Relaxed surfaces of CoSi (P213)

Miller indices refer to the conventional cell with roughly a = 4.4 Å. A slab's termination, or an adsorbate's site, needn't be the most stable one. Unless it was free, the lattice is the bulk crystal's, which may come from another functional.

A (100) slab (12 Co and 12 Si atoms), relaxed in r2SCAN+rVV10:
24
Lattice="4.3752 0 0 0 4.3752 0 0 0 25.8685" pbc="T T F"
Co 2.682 1.766 7.149
Si 0.505 2.573 7.105
Si 2.621 3.959 7.732
Co 0.47 0.422 7.94
Si 1.788 1.779 9.239
Co 3.939 2.655 9.224
Si 3.959 0.415 10.049
Co 1.731 3.912 10.102
Co 2.643 1.736 11.389
Si 0.412 2.602 11.436
Si 2.597 3.969 12.246
Co 0.457 0.463 12.294
Si 1.778 1.782 13.623
Co 3.918 2.651 13.575
Si 3.964 0.415 14.432
Co 1.733 3.924 14.48
Co 2.644 1.725 15.766
Si 0.416 2.602 15.82
Co 0.436 0.467 16.644
Si 2.587 3.967 16.63
Co 3.906 2.609 17.929
Si 1.754 1.771 18.137
Co 1.693 3.954 18.72
Si 3.871 0.385 18.764

A (110) slab (16 Co and 16 Si atoms), relaxed in r2SCAN+rVV10:
32
Lattice="4.3752 0 0 0 6.1874 0 0 0 26.0064" pbc="T T F"
Si 1.726 0.134 7.054
Si 2.645 2.558 7.599
Co 3.893 0.673 7.652
Co 0.502 3.023 8.283
Co 2.635 4.675 8.449
Si 0.399 5.178 8.988
Co 1.722 0.886 9.207
Si 3.961 1.548 9.727
Si 1.784 3.121 10.092
Co 3.914 3.754 10.684
Si 2.605 5.601 10.668
Co 0.47 0.002 11.334
Co 2.643 1.551 11.596
Si 0.409 2.124 12.226
Co 1.727 3.99 12.221
Si 3.966 4.644 12.803
Si 1.778 6.184 13.203
Co 3.915 0.651 13.785
Si 2.597 2.516 13.781
Co 0.455 3.09 14.411
Co 2.658 4.639 14.672
Co 1.726 0.886 15.322
Si 0.418 5.227 15.338
Si 3.972 1.52 15.914
Si 1.774 3.093 16.279
Co 3.909 3.754 16.8
Si 2.586 5.65 17.019
Co 0.447 6.153 17.557
Co 2.69 1.617 17.723
Si 0.458 2.082 18.408
Co 1.706 3.968 18.355
Si 3.914 4.506 18.952

A (201) slab (24 Co and 24 Si atoms), relaxed in r2SCAN+rVV10:
48
Lattice="4.3752 0 0 0 9.7832 0 0 0 24.4152" pbc="T T F"
Si 2.637 3.394 7.006
Si 1.691 0.793 7.241
Co 1.713 8.254 7.164
Co 2.666 5.656 7.285
Si 3.932 8.972 7.283
Si 0.45 6.368 7.433
Co 0.487 4.064 7.492
Co 3.874 1.565 7.622
Si 2.628 7.27 8.936
Co 1.697 2.3 9.008
Si 1.79 4.73 9.187
Co 2.635 9.579 9.165
Si 3.946 3.122 9.32
Co 0.487 8.038 9.419
Si 0.389 0.535 9.562
Co 3.95 5.516 9.559
Si 2.596 1.413 10.928
Co 1.743 6.223 10.94
Co 2.645 3.715 11.102
Si 1.788 8.615 11.176
Si 3.974 7.026 11.283
Co 0.454 2.172 11.359
Si 0.411 4.466 11.527
Co 3.921 9.415 11.513
Co 1.734 0.368 12.902
Si 2.598 5.317 12.889
Si 1.787 2.757 13.133
Co 2.641 7.611 13.056
Si 3.976 1.168 13.239
Co 0.457 6.068 13.314
Co 3.931 3.56 13.475
Si 0.408 8.371 13.487
Co 1.762 4.267 14.856
Si 2.577 9.249 14.853
Co 2.675 1.745 14.996
Si 1.758 6.661 15.095
Si 3.978 5.053 15.228
Co 0.447 0.204 15.251
Co 3.885 7.483 15.407
Si 0.44 2.513 15.479
Co 1.686 8.218 16.793
Co 2.675 5.719 16.923
Si 2.638 3.415 16.982
Si 1.744 0.811 17.133
Co 0.478 4.127 17.131
Si 3.878 8.99 17.174
Co 3.9 1.529 17.251
Si 0.45 6.39 17.41

A (210) slab (24 Co and 24 Si atoms), relaxed in r2SCAN+rVV10:
48
Lattice="4.3752 0 0 0 9.7832 0 0 0 26.1261" pbc="T T F"
Si 2.636 1.362 7.23
Si 1.723 5.122 7.696
Co 0.432 1.709 7.86
Co 1.762 9.262 8.116
Co 3.898 5.504 8.46
Co 2.645 3.195 8.568
Si 3.968 9.518 8.598
Si 2.616 7.307 8.83
Si 0.401 3.491 9.246
Si 1.763 1.197 9.606
Co 0.511 7.609 9.737
Co 1.723 5.239 9.977
Co 3.902 1.586 10.355
Co 2.635 8.998 10.495
Si 3.964 5.702 10.683
Si 2.607 3.364 10.923
Si 0.404 9.345 11.257
Si 1.783 7.033 11.528
Co 0.467 3.71 11.723
Co 1.721 1.341 11.887
Co 3.917 7.468 12.283
Co 2.651 5.095 12.462
Si 3.962 1.774 12.632
Si 2.599 9.233 12.879
Si 0.411 5.442 13.247
Si 1.774 3.118 13.494
Co 0.463 9.58 13.665
Co 1.73 7.207 13.843
Co 3.909 3.55 14.239
Co 2.655 1.182 14.403
Si 3.97 7.642 14.598
Si 2.592 5.33 14.869
Si 0.419 1.527 15.204
Si 1.776 8.973 15.443
Co 0.448 5.677 15.631
Co 1.715 3.306 15.771
Co 3.911 9.436 16.149
Co 2.699 7.066 16.39
Si 3.951 3.695 16.52
Si 2.589 1.401 16.88
Si 0.428 7.368 17.296
Si 1.78 5.157 17.528
Co 0.457 1.697 17.558
Co 1.71 9.171 17.667
Co 3.95 5.413 18.01
Co 2.62 3.182 18.266
Si 3.91 9.552 18.43
Si 0.448 3.529 18.896
